Relaxed structures: TaPt2

Hydrostatic pressure was applied to TaPt2. The atoms and the lattice relaxed at each pressure.

TaPt2 (Immm), relaxed in optB88-vdW (VASP):
{"group": "Immm", "cell": {"a": 2.863, "b": 3.942, "c": 8.599}, "sites": [["Pt", "4i", 0, 0, 0.3368], ["Ta", "2a", 0, 0, 0]]}

TaPt2 (Immm), relaxed in r2SCAN-L (VASP):
{"group": "Immm", "cell": {"a": 2.863, "b": 3.929, "c": 8.589}, "sites": [["Pt", "4i", 0, 0, 0.3367], ["Ta", "2a", 0, 0, 0]]}

TaPt2 (Immm), relaxed in HSEsol (our DFT code):
{"group": "Immm", "cell": {"a": 2.8, "b": 3.896, "c": 8.451}, "sites": [["Pt", "4i", 0, 0, 0.3363], ["Ta", "2a", 0, 0, 0]]}

TaPt2 (Immm), at 3 GPa, relaxed in r2SCAN (our DFT code):
{"group": "Immm", "cell": {"a": 2.823, "b": 3.908, "c": 8.502}, "sites": [["Pt", "4i", 0, 0, 0.3363], ["Ta", "2a", 0, 0, 0]]}

TaPt2 (Immm), at 3 GPa, relaxed in PBEsol (our DFT code):
{"group": "Immm", "cell": {"a": 2.803, "b": 3.904, "c": 8.444}, "sites": [["Pt", "4i", 0, 0, 0.336], ["Ta", "2a", 0, 0, 0]]}

TaPt2 (Immm), at 3 GPa, relaxed in r2SCAN-L (VASP):
{"group": "Immm", "cell": {"a": 2.848, "b": 3.921, "c": 8.552}, "sites": [["Pt", "4i", 0, 0, 0.3365], ["Ta", "2a", 0, 0, 0]]}

TaPt2 (Immm), at 3 GPa, relaxed in r2SCAN+SOC (our DFT code):
{"group": "Immm", "cell": {"a": 2.823, "b": 3.907, "c": 8.491}, "sites": [["Pt", "4i", 0, 0, 0.3363], ["Ta", "2a", 0, 0, 0]]}

TaPt2 (Immm), at 3 GPa, relaxed in HSE06 (our DFT code):
{"group": "Immm", "cell": {"a": 2.812, "b": 3.904, "c": 8.484}, "sites": [["Pt", "4i", 0, 0, 0.3364], ["Ta", "2a", 0, 0, 0]]}

TaPt2 (Immm), at 3 GPa, relaxed in HSEsol (our DFT code):
{"group": "Immm", "cell": {"a": 2.789, "b": 3.888, "c": 8.419}, "sites": [["Pt", "4i", 0, 0, 0.3362], ["Ta", "2a", 0, 0, 0]]}

TaPt2 (Immm), at 6 GPa, relaxed in r2SCAN (our DFT code):
{"group": "Immm", "cell": {"a": 2.81, "b": 3.9, "c": 8.47}, "sites": [["Pt", "4i", 0, 0, 0.3362], ["Ta", "2a", 0, 0, 0]]}

TaPt2 (Immm), at 6 GPa, relaxed in PBEsol (our DFT code):
{"group": "Immm", "cell": {"a": 2.792, "b": 3.895, "c": 8.414}, "sites": [["Pt", "4i", 0, 0, 0.3359], ["Ta", "2a", 0, 0, 0]]}

TaPt2 (Immm), at 6 GPa, relaxed in r2SCAN-L (VASP):
{"group": "Immm", "cell": {"a": 2.834, "b": 3.913, "c": 8.518}, "sites": [["Pt", "4i", 0, 0, 0.3363], ["Ta", "2a", 0, 0, 0]]}

TaPt2 (Immm), at 6 GPa, relaxed in r2SCAN+SOC (our DFT code):
{"group": "Immm", "cell": {"a": 2.81, "b": 3.899, "c": 8.459}, "sites": [["Pt", "4i", 0, 0, 0.3361], ["Ta", "2a", 0, 0, 0]]}

TaPt2 (Immm), at 6 GPa, relaxed in HSE06 (our DFT code):
{"group": "Immm", "cell": {"a": 2.8, "b": 3.896, "c": 8.452}, "sites": [["Pt", "4i", 0, 0, 0.3362], ["Ta", "2a", 0, 0, 0]]}

TaPt2 (Immm), at 6 GPa, relaxed in HSEsol (our DFT code):
{"group": "Immm", "cell": {"a": 2.779, "b": 3.879, "c": 8.39}, "sites": [["Pt", "4i", 0, 0, 0.336], ["Ta", "2a", 0, 0, 0]]}

TaPt2 (Immm), at 12 GPa, relaxed in r2SCAN (our DFT code):
{"group": "Immm", "cell": {"a": 2.788, "b": 3.884, "c": 8.411}, "sites": [["Pt", "4i", 0, 0, 0.3359], ["Ta", "2a", 0, 0, 0]]}

TaPt2 (Immm), at 12 GPa, relaxed in PBEsol (our DFT code):
{"group": "Immm", "cell": {"a": 2.771, "b": 3.879, "c": 8.358}, "sites": [["Pt", "4i", 0, 0, 0.3357], ["Ta", "2a", 0, 0, 0]]}

TaPt2 (Immm), at 12 GPa, relaxed in optB88-vdW (VASP):
{"group": "Immm", "cell": {"a": 2.81, "b": 3.909, "c": 8.465}, "sites": [["Pt", "4i", 0, 0, 0.3361], ["Ta", "2a", 0, 0, 0]]}

TaPt2 (Immm), at 12 GPa, relaxed in r2SCAN-L (VASP):
{"group": "Immm", "cell": {"a": 2.81, "b": 3.898, "c": 8.455}, "sites": [["Pt", "4i", 0, 0, 0.336], ["Ta", "2a", 0, 0, 0]]}

TaPt2 (Immm), at 12 GPa, relaxed in r2SCAN+SOC (our DFT code):
{"group": "Immm", "cell": {"a": 2.788, "b": 3.883, "c": 8.401}, "sites": [["Pt", "4i", 0, 0, 0.3358], ["Ta", "2a", 0, 0, 0]]}

TaPt2 (Immm), at 12 GPa, relaxed in HSE06 (our DFT code):
{"group": "Immm", "cell": {"a": 2.78, "b": 3.88, "c": 8.393}, "sites": [["Pt", "4i", 0, 0, 0.336], ["Ta", "2a", 0, 0, 0]]}

TaPt2 (Immm), at 12 GPa, relaxed in HSEsol (our DFT code):
{"group": "Immm", "cell": {"a": 2.76, "b": 3.863, "c": 8.336}, "sites": [["Pt", "4i", 0, 0, 0.3358], ["Ta", "2a", 0, 0, 0]]}
